Relaxed structures from a DFT study of these cases:
- the reaction Li* + F* + HCOOH(g) → Li(HCOO)* + HF(g) at a top Li atom (originally bonded to 5 F) on LiF(100)
- the reaction Li(HCOO)* → Li vacancy + Li(HCOO)(g) at a top Li atom (originally bonded to 5 F) on LiF(100)
- the reaction Li* + F* → Li vacancy + LiF(g) at a top Li atom (originally bonded to 5 F) on LiF(100)
- the reaction Li* + F* + HCOOH(g) → Li vacancy + Li(HCOO)(g) + HF(g) at a top Li atom (originally bonded to 5 F) on LiF(100)
- the etch reaction LiF(s) + HCOOH(g) → Li(HCOO)(g) + HF(g) of bulk LiF (Fm-3m)
- a top Li atom (originally bonded to 5 F) carrying 1 HCOO (the surface has 1 F fewer) on LiF(100)

They can include metastable forms and reference structures, such as a clean host or a free molecule. Learned potentials proposed many of the starting structures, and made any amorphous part.

A slab (1 C, 74 F, 1 H, 75 Li and 2 O atoms), relaxed in r2SCAN+rVV10 with the first 60 atoms held:
153
Lattice="11.5842 0 0 -5.4514 10.2214 0 0 0 27.5" pbc="T T F"
F 0 0 6
F 2.726 0.682 6
F 5.452 1.363 6
F 8.177 2.044 6
F -0.681 2.726 6
F 2.045 3.407 6
F 4.77 4.088 6
F 7.496 4.77 6
F -1.363 5.451 6
F 1.363 6.133 6
F 4.089 6.814 6
F 6.814 7.496 6
F -2.044 8.177 6
F 0.682 8.859 6
F 3.407 9.54 6
Li 7.155 0.34 6.057
Li 9.881 1.022 6.057
Li 1.022 1.703 6.057
Li 3.748 2.385 6.057
Li 6.473 3.066 6.057
Li 9.199 3.748 6.058
Li 0.341 4.429 6.057
Li 3.066 5.111 6.057
Li 5.792 5.792 6.057
Li -3.066 6.473 6.057
Li -0.341 7.155 6.058
Li 2.385 7.836 6.057
Li 5.111 8.518 6.057
Li -3.748 9.199 6.057
Li -1.022 9.881 6.058
Li 0 0 7.998
F 7.155 0.341 8.009
Li 2.725 0.681 7.998
F 9.881 1.022 8.008
Li 5.451 1.363 7.999
F 1.023 1.704 8.008
Li 8.177 2.044 7.998
F 3.748 2.385 8.009
Li -0.682 2.725 7.998
F 6.474 3.067 8.008
Li 2.044 3.407 7.998
F 9.2 3.748 8.008
Li 4.77 4.088 7.998
F 0.341 4.429 8.008
Li 7.495 4.77 7.998
F 3.067 5.111 8.009
Li -1.363 5.451 7.998
F 5.793 5.792 8.008
Li 1.363 6.133 7.998
F -3.066 6.474 8.008
Li 4.088 6.814 7.998
F -0.34 7.155 8.008
Li 6.814 7.495 7.998
F 2.385 7.837 8.009
Li -2.045 8.177 7.998
F 5.111 8.518 8.008
Li 0.681 8.858 7.998
F -3.747 9.199 8.008
Li 3.407 9.54 7.998
F -1.022 9.881 8.008
F 0 0 9.991
Li 7.157 0.34 9.993
F 2.728 0.68 9.989
Li 9.881 1.021 9.994
F 5.455 1.367 9.995
Li 1.023 1.702 9.993
F 8.177 2.051 9.998
Li 3.748 2.388 9.995
F -0.687 2.729 9.997
Li 6.47 3.063 9.992
F 2.044 3.407 9.991
Li 9.202 3.746 9.995
F 4.777 4.09 9.999
Li 0.342 4.43 9.994
F 7.496 4.77 9.991
Li 3.068 5.11 9.996
F -1.368 5.449 9.998
Li 5.785 5.797 9.998
F 1.362 6.132 9.99
Li -3.065 6.479 9.991
F 4.093 6.812 9.996
Li -0.338 7.154 9.993
F 6.816 7.49 9.999
Li 2.387 7.836 9.994
F -2.046 8.172 9.995
Li 5.112 8.517 9.996
F 0.68 8.86 9.989
Li -3.75 9.198 9.996
F 3.408 9.541 9.991
Li -1.022 9.881 9.991
Li 7.475 4.782 11.924
F 7.153 0.341 11.972
Li 2.725 0.682 11.985
F 9.882 1.027 11.974
Li 5.445 1.354 11.983
F 1.022 1.704 11.972
Li 8.18 2.038 11.999
F 3.749 2.379 11.97
Li -0.676 2.722 11.989
F 6.492 3.084 12.004
Li 2.047 3.406 11.986
F 9.175 3.763 12.014
Li 4.772 4.105 12.012
F 0.338 4.426 11.973
F 3.064 5.111 11.973
Li -1.356 5.451 11.999
F 5.809 5.783 12.01
Li 1.369 6.135 11.986
F -3.073 6.45 12.004
Li 4.096 6.81 12.001
F -0.341 7.157 11.971
Li 6.802 7.486 12.013
F 2.382 7.839 11.968
Li -2.04 8.187 11.982
F 5.109 8.52 11.974
Li 0.684 8.857 11.983
F -3.742 9.201 11.97
Li 3.409 9.534 11.986
F -1.021 9.88 11.971
Li -5.449 10.218 11.986
Li 7.166 0.317 13.926
Li 9.88 1.005 13.927
Li 1.023 1.704 13.929
Li 3.732 2.386 13.928
Li 6.426 2.984 13.926
Li 0.357 4.438 13.927
Li 3.061 5.102 13.938
Li -3.015 6.554 13.926
Li -0.316 7.158 13.926
Li 2.387 7.834 13.928
Li 5.115 8.529 13.939
Li -3.757 9.214 13.927
Li -1.022 9.88 13.929
F -0.002 0.009 13.979
F 2.723 0.683 13.98
F 5.446 1.342 13.981
F 8.179 2.007 13.982
F -0.673 2.721 13.99
F 2.036 3.405 13.979
Li 9.268 3.708 13.958
F 4.749 4.058 13.957
F -1.329 5.468 13.982
F 1.368 6.132 13.977
F 4.053 6.835 13.974
F 6.832 7.529 13.958
F -2.028 8.191 13.981
F 0.688 8.855 13.98
F 3.411 9.536 13.977
Li 5.663 5.87 14.156
O 7.594 4.711 14.44
C 7.274 4.903 15.685
O 6.274 5.503 16.059
H 7.976 4.481 16.433

A slab (1 C, 74 F, 1 H, 75 Li and 2 O atoms), relaxed in r2SCAN+rVV10 with the first 60 atoms held:
153
Lattice="11.5842 0 0 -5.4514 10.2214 0 0 0 27.5" pbc="T T F"
F 0 0 6
F 2.726 0.682 6
F 5.452 1.363 6
F 8.177 2.044 6
F -0.681 2.726 6
F 2.045 3.407 6
F 4.77 4.088 6
F 7.496 4.77 6
F -1.363 5.451 6
F 1.363 6.133 6
F 4.089 6.814 6
F 6.814 7.496 6
F -2.044 8.177 6
F 0.682 8.859 6
F 3.407 9.54 6
Li 7.155 0.34 6.057
Li 9.881 1.022 6.057
Li 1.022 1.703 6.057
Li 3.748 2.385 6.057
Li 6.473 3.066 6.057
Li 9.199 3.748 6.058
Li 0.341 4.429 6.057
Li 3.066 5.111 6.057
Li 5.792 5.792 6.057
Li -3.066 6.473 6.057
Li -0.341 7.155 6.058
Li 2.385 7.836 6.057
Li 5.111 8.518 6.057
Li -3.748 9.199 6.057
Li -1.022 9.881 6.058
Li 0 0 7.998
F 7.155 0.341 8.009
Li 2.725 0.681 7.998
F 9.881 1.022 8.008
Li 5.451 1.363 7.999
F 1.023 1.704 8.008
Li 8.177 2.044 7.998
F 3.748 2.385 8.009
Li -0.682 2.725 7.998
F 6.474 3.067 8.008
Li 2.044 3.407 7.998
F 9.2 3.748 8.008
Li 4.77 4.088 7.998
F 0.341 4.429 8.008
Li 7.495 4.77 7.998
F 3.067 5.111 8.009
Li -1.363 5.451 7.998
F 5.793 5.792 8.008
Li 1.363 6.133 7.998
F -3.066 6.474 8.008
Li 4.088 6.814 7.998
F -0.34 7.155 8.008
Li 6.814 7.495 7.998
F 2.385 7.837 8.009
Li -2.045 8.177 7.998
F 5.111 8.518 8.008
Li 0.681 8.858 7.998
F -3.747 9.199 8.008
Li 3.407 9.54 7.998
F -1.022 9.881 8.008
Li 7.156 0.34 9.994
F 2.724 0.676 9.995
Li 9.882 1.021 9.996
F 5.45 1.364 9.989
Li 1.019 1.702 9.996
F 8.177 2.046 9.99
Li 3.748 2.385 9.99
F -0.681 2.726 9.991
Li 6.475 3.065 9.994
F 2.046 3.406 9.989
Li 9.199 3.746 9.994
F 4.774 4.093 9.995
Li 0.343 4.429 9.993
F 7.495 4.776 9.998
Li 3.066 5.114 9.996
F -1.368 5.455 9.997
Li 5.789 5.789 9.991
F 1.363 6.133 9.991
Li -3.064 6.472 9.995
F 4.095 6.815 9.998
Li -0.339 7.156 9.994
F 6.814 7.496 9.991
Li 2.387 7.836 9.996
F -2.05 8.175 9.998
Li 5.104 8.523 9.998
F 0.68 8.858 9.99
Li -3.746 9.204 9.992
F 3.411 9.538 9.996
Li -1.02 9.88 9.993
F -5.449 10.215 9.999
Li 6.794 7.508 11.925
F 7.151 0.343 11.968
Li 2.73 0.691 11.982
F 9.879 1.025 11.974
Li 5.454 1.361 11.984
F 1.028 1.705 11.97
Li 8.179 2.039 11.985
F 3.749 2.384 11.971
Li -0.679 2.723 11.987
F 6.471 3.067 11.972
Li 2.043 3.407 11.985
F 9.201 3.752 11.973
Li 4.763 4.08 11.981
F 0.341 4.429 11.972
Li 7.499 4.764 12
F 3.068 5.105 11.97
Li -1.357 5.448 11.988
F 5.81 5.81 12.004
Li 1.367 6.133 11.986
F -3.091 6.489 12.013
Li 4.092 6.83 12.013
F -0.343 7.152 11.973
F 2.383 7.837 11.973
Li -2.038 8.177 11.999
F 5.128 8.508 12.009
Li 0.688 8.86 11.986
F -3.755 9.176 12.004
Li 3.415 9.535 12
F -1.023 9.883 11.972
Li 6.12 10.212 12.013
Li 7.158 0.339 13.929
Li 9.884 1.033 13.938
Li 1.015 1.718 13.928
Li 3.749 2.386 13.929
Li 6.484 3.044 13.926
Li 9.2 3.731 13.927
Li 0.341 4.43 13.929
Li 3.05 5.111 13.928
Li 5.743 5.71 13.925
Li -0.324 7.165 13.927
Li 2.379 7.826 13.937
Li -3.7 9.282 13.925
Li -0.998 9.883 13.927
F 0.017 0.033 13.957
F 2.741 0.696 13.981
F 5.458 1.359 13.98
F 8.181 2.041 13.978
F -0.683 2.735 13.979
F 2.042 3.409 13.981
F 4.765 4.069 13.981
F 7.497 4.732 13.982
F -1.355 5.447 13.99
F 1.355 6.131 13.979
Li -2.998 6.433 13.957
F 4.068 6.784 13.957
F -2.01 8.194 13.981
F 0.686 8.857 13.977
F 3.372 9.561 13.974
Li 4.983 8.597 14.157
O 6.913 7.437 14.437
C 6.595 7.627 15.682
O 5.597 8.228 16.059
H 7.298 7.204 16.428

A molecule (1 C, 1 H, 1 Li and 2 O atoms), relaxed in r2SCAN+rVV10:
5
pbc="F F F"
Li 0.986 -0.061 1.325
O -0.155 1.05 0.367
C -0.261 0.016 -0.35
O 0.35 -1.062 -0.106
H -0.921 0.056 -1.236
